Relaxed structures: Al0.8125Ga0.1875P/GaP on Al0.6875Ga0.3125P(110)

Each layer is strained to the substrate's lattice, and an alloy is one quasirandom cell.

Bulk Al0.8125Ga0.1875P, strained in its (110) plane (13 Al, 3 Ga and 16 P atoms), relaxed in r2SCAN+rVV10:
32
Lattice="7.7145 0 0 0 10.91 0 0 0 7.723" pbc="T T T"
Al 3.859 0 0.966
Al 7.713 0.002 0.965
P 1.93 4.089 0.965
P 5.785 4.089 0.966
Al 0 5.454 0.964
Al 3.857 5.453 0.964
P 1.93 9.546 0.964
P 5.785 9.544 0.965
P 0 1.365 2.897
P 3.857 1.363 2.896
Al 1.93 2.728 2.897
Al 5.784 2.726 2.897
P 3.858 6.817 2.895
P 7.714 6.818 2.897
Al 1.93 8.183 2.898
Al 5.784 8.183 2.898
Ga 3.859 0.002 4.828
Al 7.713 0.003 4.827
P 1.928 4.091 4.827
P 5.786 4.091 4.826
Al 0 5.455 4.829
Ga 3.858 5.454 4.828
P 1.928 9.548 4.828
P 5.786 9.546 4.827
P 0 1.365 6.757
P 3.856 1.364 6.759
Al 1.929 2.73 6.756
Ga 5.784 2.728 6.755
P 0 6.82 6.757
P 3.858 6.818 6.758
Al 1.93 8.182 6.756
Al 5.785 8.183 6.756

Bulk GaP, strained in its (110) plane (GaP), relaxed in r2SCAN+rVV10:
{"group": "Imm2", "cell": {"a": 3.837, "b": 3.857, "c": 5.455}, "sites": [["Ga", "2a", 0, 0, 0.2502], ["P", "2b", 0, 0.5, 0.4998]]}

A superlattice of the two layers (26 Al, 38 Ga and 64 P atoms), relaxed in r2SCAN:
128
Lattice="7.7145 0 0 0 10.91 0 0 0 30.7945" pbc="T T T"
P 1.929 4.089 0.968
P 5.785 4.09 0.97
Al 0 5.452 0.968
Al 3.857 5.452 0.968
P 1.929 9.544 0.969
P 5.785 9.544 0.969
Al 0 10.907 0.968
Al 3.857 10.906 0.968
P 0 1.362 2.899
P 3.857 1.36 2.898
Al 1.93 2.725 2.898
Al 5.784 2.724 2.899
P 3.857 6.815 2.898
P 7.714 6.817 2.9
Al 1.93 8.18 2.899
Al 5.784 8.18 2.898
Ga 3.858 0 4.83
Al 7.713 0.001 4.829
P 1.928 4.089 4.827
P 5.787 4.089 4.827
Al 0 5.454 4.83
Ga 3.859 5.452 4.83
P 1.927 9.545 4.829
P 5.787 9.544 4.827
P 0.001 1.362 6.758
P 3.856 1.362 6.76
Al 1.929 2.728 6.756
Ga 5.784 2.726 6.757
P 0 6.818 6.758
P 3.857 6.817 6.76
Al 1.93 8.181 6.757
Al 5.785 8.181 6.757
Al 7.713 -0.001 8.689
P 1.93 4.088 8.688
P 5.785 4.088 8.69
Al 0 5.453 8.688
Al 3.858 5.451 8.687
P 1.93 9.544 8.688
P 5.786 9.543 8.688
Al 3.859 10.907 8.689
P 0 1.363 10.621
P 3.857 1.362 10.618
Al 1.93 2.726 10.62
Al 5.784 2.724 10.62
P 3.858 6.816 10.618
P 7.714 6.817 10.621
Al 1.93 8.181 10.62
Al 5.784 8.181 10.62
P 1.928 4.089 12.549
P 5.787 4.088 12.548
P 5.787 9.543 12.549
Ga 3.859 0 12.551
Al 7.713 0 12.551
Al 0 5.454 12.552
Ga 3.859 5.453 12.551
P 1.928 9.545 12.55
P 0 1.365 14.477
P 3.856 1.364 14.479
Al 1.929 2.728 14.478
Ga 5.783 2.726 14.479
P 0 6.819 14.478
P 3.858 6.818 14.478
Al 1.93 8.18 14.478
Al 5.785 8.18 14.478
Ga 3.859 0.001 16.405
Ga 7.714 0.001 16.405
P 1.93 4.092 16.403
P 5.785 4.092 16.402
Ga 0 5.453 16.405
Ga 3.858 5.454 16.404
P 1.93 9.549 16.401
P 5.786 9.547 16.402
P 0 1.368 18.324
P 3.857 1.369 18.323
Ga 1.929 2.728 18.325
Ga 5.786 2.728 18.323
P 0 6.822 18.323
P 3.858 6.823 18.322
Ga 1.929 8.184 18.323
Ga 5.786 8.184 18.325
Ga 0 0.001 20.242
Ga 3.857 0.001 20.242
P 1.929 4.095 20.243
P 5.786 4.095 20.241
Ga 0 5.456 20.242
Ga 3.857 5.456 20.242
P 1.929 9.55 20.242
P 5.786 9.55 20.243
P 0 1.368 22.16
P 3.857 1.368 22.16
Ga 1.929 2.728 22.161
Ga 5.786 2.728 22.16
P 0 6.823 22.16
P 3.857 6.823 22.16
Ga 1.929 8.183 22.161
Ga 5.786 8.183 22.161
Ga 0 0.001 24.078
Ga 3.857 0.001 24.078
P 1.929 4.095 24.079
P 5.786 4.095 24.079
Ga 0 5.456 24.078
Ga 3.857 5.456 24.078
P 1.929 9.55 24.079
P 5.786 9.55 24.079
P 0 1.367 25.997
P 3.857 1.367 25.997
Ga 1.929 2.728 25.997
Ga 5.786 2.728 25.997
P 0 6.822 25.996
P 3.857 6.822 25.997
Ga 1.929 8.183 25.997
Ga 5.786 8.183 25.997
Ga 0 0 27.915
Ga 3.857 0.001 27.916
P 1.929 4.095 27.916
P 5.786 4.095 27.916
Ga 0 5.456 27.915
Ga 3.857 5.456 27.916
P 1.929 9.55 27.916
P 5.786 9.55 27.916
P 0 1.364 29.838
P 3.857 1.364 29.839
Ga 1.928 2.727 29.833
Ga 5.786 2.727 29.834
P 0 6.819 29.838
P 3.857 6.82 29.839
Ga 1.928 8.182 29.834
Ga 5.786 8.182 29.833
